Relaxed structures: I41/amd TiO2(101) on P-31m BaSb2O6(10-11)

2 cells of TiO2(101) on 1 of BaSb2O6(10-11), with [1-1-1] along [1-210]; the film is strained by +3.9% and −2.8% in the plane and −0.1% along its normal. The learned potential PET-MAD placed the film on the substrate, for up to three pairs of terminations. DFT then relaxed up to 6 Å on each side of the interface, with the rest of the substrate held and the rest of the film rigid, and the same atoms of each slab alone.

The interface (6 Ba, 84 O, 12 Sb and 24 Ti atoms), relaxed in r2SCAN+rVV10:
126
Lattice="5.3134 0 0 -2.6567 7.3711 0 0 0 56" pbc="T T F"
O 0.386 1.651 7.332
O 1.589 4.401 7.37
Sb 0.043 3.341 8.045
O -0.993 5.062 8.077
Ba 2.535 0.346 8.365
O 3.631 2.744 8.88
Sb 2.652 4.484 9.031
O 2.048 6.346 9.484
O 1.058 3.458 9.716
O 1.651 0.095 10.88
O 3.307 4.647 10.918
Sb 2.656 6.458 11.401
O 4.298 0.771 11.736
Ba -0.042 3.263 12.082
O 1.021 5.729 12.302
Sb 2.657 0.045 12.618
O 2.042 1.878 13.117
O -1.636 6.394 13.134
O 3.271 0.127 14.516
O -1.021 2.982 14.498
Sb 2.657 1.96 15.014
O 1.636 3.647 15.33
Ba 2.657 6.124 15.613
O 1.021 1.231 15.897
Sb 0 2.917 16.213
O 3.678 1.896 16.729
O -0.615 4.751 16.711
O 0.615 3 18.11
O 1.636 5.854 18.093
Sb 0 4.833 18.609
O -1.021 6.519 18.925
Ba 2.657 1.626 19.208
O 3.678 4.104 19.492
Sb 2.657 5.79 19.807
O 4.699 0.252 20.306
O 1.021 4.768 20.324
O 1.636 1.356 21.688
O -2.042 5.872 21.705
Sb 0 0.334 22.204
O 4.301 2.024 22.524
Ba -0.051 4.518 22.881
O 1.039 6.991 23.125
Sb 2.657 1.313 23.397
O 1.049 0.246 23.891
O 2.056 3.153 23.876
O 3.209 1.38 25.312
O -1.16 4.248 25.434
Sb 2.529 3.18 25.825
O 1.502 4.854 26.166
Ba 2.576 7.261 26.243
O 0.826 2.423 26.476
Sb -0.082 4.114 27.124
O 3.512 3.065 27.618
O -0.681 5.899 27.694
O 0.921 3.724 28.793
O 2.465 7.271 28.823
O 2.424 0.918 29.434
Ti -1.246 6.566 29.42
Ti 2.743 2.826 29.56
O -1.63 4.628 29.802
O 4.349 2.255 30.292
Ti 4.13 0.304 30.385
O 0.454 5.98 30.37
Ti 0.047 4.141 30.483
O 1.75 3.186 31.101
O -2.157 6.987 31.149
O 3.781 0.42 32.31
O -0.201 4.07 32.345
Ti -2.508 6.985 33.02
Ti 1.491 3.284 33.055
O 2.465 5.084 33.135
O 1.129 1.417 33.189
O 3.168 2.735 33.793
O -0.822 6.414 33.785
Ti 2.811 0.815 33.922
Ti -1.174 4.5 33.922
O 4.514 0.07 34.65
O 0.529 3.756 34.65
O 2.497 0.877 35.819
O -1.488 4.562 35.819
Ti 4.2 0.121 36.547
Ti 0.215 3.807 36.547
O -0.136 1.904 36.679
O 1.193 5.59 36.679
O 1.893 3.232 37.305
O -2.092 6.917 37.305
Ti 1.541 1.318 37.435
Ti 2.869 5.004 37.435
O 3.244 0.573 38.164
O -0.741 4.259 38.164
O 1.227 1.38 39.333
O 2.555 5.066 39.333
Ti 2.93 0.625 40.061
Ti -1.055 4.31 40.061
O 3.908 2.408 40.193
O -0.077 6.093 40.193
O 4.608 0.05 40.818
O 0.623 3.735 40.818
Ti 0.271 1.821 40.949
Ti 1.599 5.507 40.949
O 1.974 1.077 41.678
O 3.302 4.762 41.678
O -0.043 1.884 42.847
O 1.285 5.569 42.847
Ti 1.66 1.128 43.575
Ti 2.988 4.813 43.575
O 2.637 2.911 43.707
O -1.348 6.596 43.707
O 3.348 0.55 44.291
O -0.637 4.235 44.291
Ti 4.358 2.333 44.406
Ti 0.373 6.019 44.406
O 0.654 1.579 45.205
O 1.982 5.265 45.205
O 3.875 2.425 46.285
O -0.11 6.111 46.285
Ti 0.256 1.649 47.228
Ti 1.584 5.335 47.228
O 1.227 3.443 47.278
O 2.555 7.128 47.278
Ti 3.025 2.776 47.795
Ti -0.96 6.461 47.795
O 1.949 1.077 47.965
O 3.278 4.762 47.965
O 4.497 2.133 48.656
O 0.512 5.818 48.656

The strained slab of I41/amd TiO2(101) alone (48 O and 24 Ti atoms), relaxed in r2SCAN+rVV10:
72
Lattice="5.3134 0 0 -2.6567 7.3711 0 0 0 33.6" pbc="T T F"
O 1.291 3.511 6.893
O 2.619 7.197 6.893
O 2.516 0.88 7.584
O -1.469 4.566 7.584
Ti 2.755 2.87 7.742
Ti -1.23 6.556 7.742
Ti 4.201 0.323 8.331
O -0.754 2.198 8.277
Ti 0.216 4.008 8.331
O 0.574 5.884 8.277
O 1.925 3.22 9.265
O -2.061 6.906 9.265
O 3.807 0.375 10.339
O -0.178 4.06 10.339
Ti 1.435 3.309 11.141
Ti 2.763 6.994 11.141
O 1.114 1.41 11.248
O 2.443 5.096 11.247
O 3.159 2.724 11.865
O -0.826 6.41 11.865
Ti 2.796 0.827 11.969
Ti -1.189 4.513 11.969
O 4.499 0.083 12.697
O 0.514 3.768 12.697
O 2.482 0.889 13.867
O -1.503 4.575 13.867
Ti 4.186 0.134 14.594
Ti 0.2 3.819 14.594
O -0.151 1.917 14.726
O 1.178 5.602 14.726
O 1.878 3.244 15.352
O -2.107 6.93 15.352
Ti 1.526 1.331 15.483
Ti 2.854 5.016 15.483
O 3.229 0.586 16.211
O -0.756 4.272 16.211
O 1.212 1.393 17.381
O 2.54 5.078 17.381
Ti 2.915 0.637 18.108
Ti -1.07 4.323 18.108
O 3.893 2.42 18.24
O -0.092 6.106 18.24
O 4.593 0.062 18.866
O 0.608 3.748 18.866
Ti 0.256 1.834 18.996
Ti 1.584 5.52 18.996
O 1.959 1.09 19.725
O 3.287 4.775 19.725
O -0.058 1.896 20.894
O 1.27 5.582 20.894
Ti 1.645 1.141 21.622
Ti 2.973 4.826 21.622
O 2.622 2.924 21.754
O -1.363 6.609 21.754
O 3.333 0.562 22.338
O -0.652 4.248 22.338
Ti 4.343 2.346 22.453
Ti 0.358 6.031 22.453
O 0.639 1.592 23.253
O 1.967 5.278 23.253
O 3.86 2.438 24.332
O -0.125 6.123 24.332
Ti 0.241 1.662 25.275
O 1.212 3.455 25.325
Ti 1.569 5.348 25.275
O 2.54 7.141 25.325
Ti 3.01 2.788 25.843
Ti -0.975 6.474 25.843
O 1.934 1.089 26.013
O 3.263 4.775 26.013
O 4.482 2.145 26.703
O 0.497 5.831 26.703
